Relaxed structures from a DFT study of TiI4 adsorbed on bare Co(0001)

They can include metastable forms and reference structures, such as a clean host or a free molecule. Learned potentials proposed many of the starting structures, and made any amorphous part.

A slab (Co64I4Ti, net moment 114.6 μB), relaxed in r2SCAN+rVV10 with the first 32 atoms held:
69
Lattice="9.8533 0 0 -4.9267 8.5332 0 0 0 27" pbc="T T F"
Co 0 1.422 5
Co 2.463 1.422 5
Co 4.927 1.422 5
Co 7.39 1.422 5
Co -1.232 3.555 5
Co 1.232 3.555 5
Co 3.695 3.555 5
Co 6.158 3.555 5
Co -2.463 5.689 5
Co 0 5.689 5
Co 2.463 5.689 5
Co 4.927 5.689 5
Co -3.695 7.822 5
Co -1.232 7.822 5
Co 1.232 7.822 5
Co 3.695 7.822 5
Co 1.232 0.711 7.001
Co 3.695 0.711 7.001
Co 6.158 0.711 7.001
Co 8.622 0.711 7.001
Co 0 2.844 7.001
Co 2.463 2.844 7.001
Co 4.927 2.844 7.001
Co 7.39 2.844 7.001
Co -1.232 4.978 7.001
Co 1.232 4.978 7.001
Co 3.695 4.978 7.001
Co 6.158 4.978 7.001
Co -2.463 7.111 7.001
Co 0 7.111 7.001
Co 2.463 7.111 7.001
Co 4.927 7.111 7.001
Co 2.43 1.399 9.014
Co 1.162 3.59 9.031
Co 3.699 3.592 9.031
Co 7.357 1.429 9.06
Co -0.041 1.461 9.084
Co 4.881 1.46 9.071
Co -1.27 3.575 9.079
Co 6.129 3.571 9.071
Co -2.496 5.702 9.065
Co -0.031 5.725 9.091
Co 2.434 5.687 9.064
Co 4.888 5.725 9.086
Co -3.732 7.829 9.066
Co -1.258 7.836 9.073
Co 1.192 7.84 9.058
Co 3.665 7.848 9.072
Co 2.436 2.848 10.808
Co 2.43 7.104 10.95
Co 1.197 0.729 11.001
Co 3.668 0.733 11.023
Co 6.128 0.734 10.973
Co 8.587 0.733 11.04
Co 7.358 2.84 10.963
Co -1.256 4.985 11.005
Co 1.208 4.997 11.04
Co 3.671 4.99 11.043
Co 6.131 4.992 10.989
Co -2.475 7.114 10.975
Co -0.011 7.149 11.025
Co 4.9 7.138 11.021
Co -0.013 2.886 11.072
Co 4.897 2.868 11.058
Ti 2.331 2.244 12.885
I 0.058 0.154 13.323
I 4.487 4.036 13.491
I 0.301 4.166 13.501
I -0.878 8.455 13.499

A slab (Co64I4Ti, net moment 114.6 μB), relaxed in r2SCAN+rVV10 with the first 32 atoms held:
69
Lattice="9.8533 0 0 -4.9267 8.5332 0 0 0 27" pbc="T T F"
Co 0 1.422 5
Co 2.463 1.422 5
Co 4.927 1.422 5
Co 7.39 1.422 5
Co -1.232 3.555 5
Co 1.232 3.555 5
Co 3.695 3.555 5
Co 6.158 3.555 5
Co -2.463 5.689 5
Co 0 5.689 5
Co 2.463 5.689 5
Co 4.927 5.689 5
Co -3.695 7.822 5
Co -1.232 7.822 5
Co 1.232 7.822 5
Co 3.695 7.822 5
Co 1.232 0.711 7.001
Co 3.695 0.711 7.001
Co 6.158 0.711 7.001
Co 8.622 0.711 7.001
Co 0 2.844 7.001
Co 2.463 2.844 7.001
Co 4.927 2.844 7.001
Co 7.39 2.844 7.001
Co -1.232 4.978 7.001
Co 1.232 4.978 7.001
Co 3.695 4.978 7.001
Co 6.158 4.978 7.001
Co -2.463 7.111 7.001
Co 0 7.111 7.001
Co 2.463 7.111 7.001
Co 4.927 7.111 7.001
Co 3.665 3.535 9.032
Co 2.4 5.732 9.032
Co 4.928 5.73 9.016
Co -0.039 1.435 9.071
Co 2.413 1.438 9.086
Co 4.897 1.44 9.07
Co 7.367 1.447 9.059
Co -1.267 3.582 9.057
Co 1.219 3.582 9.064
Co 6.102 3.577 9.07
Co -2.49 5.706 9.072
Co -0.047 5.698 9.09
Co -1.26 7.843 9.065
Co 1.194 7.846 9.079
Co 3.64 7.838 9.084
Co -3.72 7.851 9.066
Co 3.676 5 10.813
Co -0.012 2.877 10.949
Co 1.195 0.722 11.02
Co 3.668 0.727 10.988
Co 6.145 0.741 10.963
Co 8.585 0.733 11.039
Co 2.44 2.859 11.043
Co 7.354 2.86 10.97
Co -1.271 4.968 11.024
Co 1.201 4.989 11.038
Co 6.125 4.991 11.023
Co -2.474 7.119 10.976
Co -0.019 7.129 11.005
Co 4.893 7.136 11.001
Co 4.891 2.858 11.057
Co 2.42 7.102 11.071
Ti 4.154 5.415 12.886
I 4.817 8.415 13.323
I 3.68 2.646 13.489
I -2.829 5.096 13.497
I 1.465 6.197 13.499

A slab (Co64I4Ti, net moment 114.5 μB), relaxed in r2SCAN+rVV10 with the first 32 atoms held:
69
Lattice="9.8533 0 0 -4.9267 8.5332 0 0 0 27" pbc="T T F"
Co 0 1.422 5
Co 2.463 1.422 5
Co 4.927 1.422 5
Co 7.39 1.422 5
Co -1.232 3.555 5
Co 1.232 3.555 5
Co 3.695 3.555 5
Co 6.158 3.555 5
Co -2.463 5.689 5
Co 0 5.689 5
Co 2.463 5.689 5
Co 4.927 5.689 5
Co -3.695 7.822 5
Co -1.232 7.822 5
Co 1.232 7.822 5
Co 3.695 7.822 5
Co 1.232 0.711 7.001
Co 3.695 0.711 7.001
Co 6.158 0.711 7.001
Co 8.622 0.711 7.001
Co 0 2.844 7.001
Co 2.463 2.844 7.001
Co 4.927 2.844 7.001
Co 7.39 2.844 7.001
Co -1.232 4.978 7.001
Co 1.232 4.978 7.001
Co 3.695 4.978 7.001
Co 6.158 4.978 7.001
Co -2.463 7.111 7.001
Co 0 7.111 7.001
Co 2.463 7.111 7.001
Co 4.927 7.111 7.001
Co -0.006 1.457 9.031
Co 7.312 1.466 9.014
Co -0.043 5.713 9.049
Co -3.739 7.846 9.043
Co 3.661 7.808 9.031
Co 2.443 1.448 9.082
Co 4.882 1.437 9.077
Co -1.267 3.563 9.086
Co 1.19 3.571 9.081
Co 3.642 3.585 9.068
Co 6.122 3.585 9.077
Co -2.502 5.701 9.063
Co 2.428 5.715 9.081
Co 4.893 5.692 9.081
Co -1.262 7.848 9.063
Co 1.207 7.847 9.086
Co 8.578 0.735 10.833
Co -2.491 7.125 10.943
Co 1.179 0.716 11.015
Co 3.664 0.712 11.026
Co 6.124 0.744 11.031
Co 2.424 2.866 11.035
Co 4.892 2.862 10.961
Co 7.343 2.855 11.031
Co -1.254 5.003 10.989
Co 1.207 4.99 10.964
Co 3.654 4.997 11.036
Co 6.14 5.001 11.026
Co -0.034 7.115 10.99
Co 4.895 7.151 11.014
Co -0.05 2.861 11.057
Co 2.422 7.143 11.057
Ti 9.225 0.356 12.899
I 2.228 1.212 13.381
I 4.975 5.981 13.376
I -1.315 3.132 13.46
I 1.549 8.097 13.459

A slab (Co64I4Ti, net moment 101.9 μB), relaxed in rev-vdW-DF2 with the first 32 atoms held:
69
Lattice="9.8918 0 0 -4.9459 8.5665 0 0 0 27.1053" pbc="T T F"
Co 0 1.428 5.019
Co 2.473 1.428 5.019
Co 4.946 1.428 5.019
Co 7.419 1.428 5.019
Co -1.237 3.569 5.019
Co 1.237 3.569 5.019
Co 3.709 3.569 5.019
Co 6.182 3.569 5.019
Co -2.473 5.711 5.019
Co 0 5.711 5.019
Co 2.473 5.711 5.019
Co 4.946 5.711 5.019
Co -3.709 7.853 5.019
Co -1.237 7.853 5.019
Co 1.237 7.853 5.019
Co 3.709 7.853 5.019
Co 1.237 0.714 7.028
Co 3.709 0.714 7.028
Co 6.182 0.714 7.028
Co 8.656 0.714 7.028
Co 0 2.855 7.028
Co 2.473 2.855 7.028
Co 4.946 2.855 7.028
Co 7.419 2.855 7.028
Co -1.237 4.997 7.028
Co 1.237 4.997 7.028
Co 3.709 4.997 7.028
Co 6.182 4.997 7.028
Co -2.473 7.139 7.028
Co 0 7.139 7.028
Co 2.473 7.139 7.028
Co 4.946 7.139 7.028
Co 0.024 1.441 9.031
Co 7.387 1.446 9.013
Co 3.711 7.826 9.031
Co -3.715 7.856 9.047
Co 2.485 1.433 9.066
Co 4.942 1.424 9.078
Co -1.235 3.559 9.071
Co 1.237 3.566 9.081
Co 3.698 3.576 9.082
Co 6.184 3.574 9.078
Co -2.472 5.706 9.067
Co -0.004 5.713 9.066
Co 2.477 5.712 9.081
Co 4.948 5.698 9.067
Co -1.231 7.854 9.068
Co 1.246 7.857 9.072
Co 8.65 0.717 10.889
Co 1.226 0.702 11.013
Co 3.708 0.704 11.03
Co 6.18 0.722 11.033
Co -0.012 2.862 11.05
Co 2.473 2.854 11.044
Co 4.948 2.854 10.992
Co 7.41 2.853 11.033
Co -1.228 4.998 11.006
Co 1.241 4.995 10.991
Co 3.71 4.997 11.044
Co 6.191 5.003 11.03
Co -2.46 7.131 10.974
Co 0.004 7.131 11.008
Co 2.462 7.146 11.049
Co 4.951 7.153 11.013
Ti 9.232 0.373 12.85
I 2.25 1.195 13.353
I -1.29 3.131 13.449
I 5.034 6.014 13.352
I 1.576 8.109 13.445

A slab (Co64I4Ti, net moment 104.3 μB), relaxed in vdW-DF2 with the first 32 atoms held:
69
Lattice="10.2031 0 0 -5.1016 8.8362 0 0 0 27.9585" pbc="T T F"
Co 0 1.472 5.178
Co 2.55 1.472 5.178
Co 5.102 1.472 5.178
Co 7.652 1.472 5.178
Co -1.276 3.681 5.178
Co 1.276 3.681 5.178
Co 3.826 3.681 5.178
Co 6.377 3.681 5.178
Co -2.55 5.891 5.178
Co 0 5.891 5.178
Co 2.55 5.891 5.178
Co 5.102 5.891 5.178
Co -3.826 8.1 5.178
Co -1.276 8.1 5.178
Co 1.276 8.1 5.178
Co 3.826 8.1 5.178
Co 1.276 0.736 7.249
Co 3.826 0.736 7.249
Co 6.377 0.736 7.249
Co 8.928 0.736 7.249
Co 0 2.945 7.249
Co 2.55 2.945 7.249
Co 5.102 2.945 7.249
Co 7.652 2.945 7.249
Co -1.276 5.155 7.249
Co 1.276 5.155 7.249
Co 3.826 5.155 7.249
Co 6.377 5.155 7.249
Co -2.55 7.363 7.249
Co 0 7.363 7.249
Co 2.55 7.363 7.249
Co 5.102 7.363 7.249
Co 0.041 1.48 9.342
Co 7.633 1.484 9.32
Co 0.003 5.893 9.343
Co -1.267 8.097 9.346
Co 3.834 8.076 9.347
Co 2.557 1.466 9.358
Co 5.106 1.468 9.36
Co -1.271 3.664 9.36
Co 1.275 3.68 9.357
Co 3.827 3.688 9.351
Co 6.392 3.683 9.371
Co -2.551 5.885 9.351
Co 2.565 5.891 9.367
Co 5.106 5.875 9.36
Co -3.836 8.108 9.36
Co 1.289 8.104 9.357
Co 3.833 0.737 11.341
Co 8.95 0.742 11.272
Co 2.554 2.949 11.332
Co 5.105 2.934 11.325
Co -1.269 5.161 11.329
Co 1.275 5.152 11.323
Co -2.531 7.362 11.315
Co -0.003 7.352 11.338
Co 1.301 0.728 11.43
Co 6.379 0.738 11.377
Co 7.658 2.94 11.391
Co 0 2.965 11.392
Co 3.814 5.137 11.39
Co 6.394 5.159 11.369
Co 2.52 7.368 11.39
Co 5.1 7.367 11.393
Ti 9.389 0.22 13.351
I 5.012 5.972 13.84
I -1.403 3.069 14.005
I 1.605 8.295 14.086
I 1.922 0.717 14.175
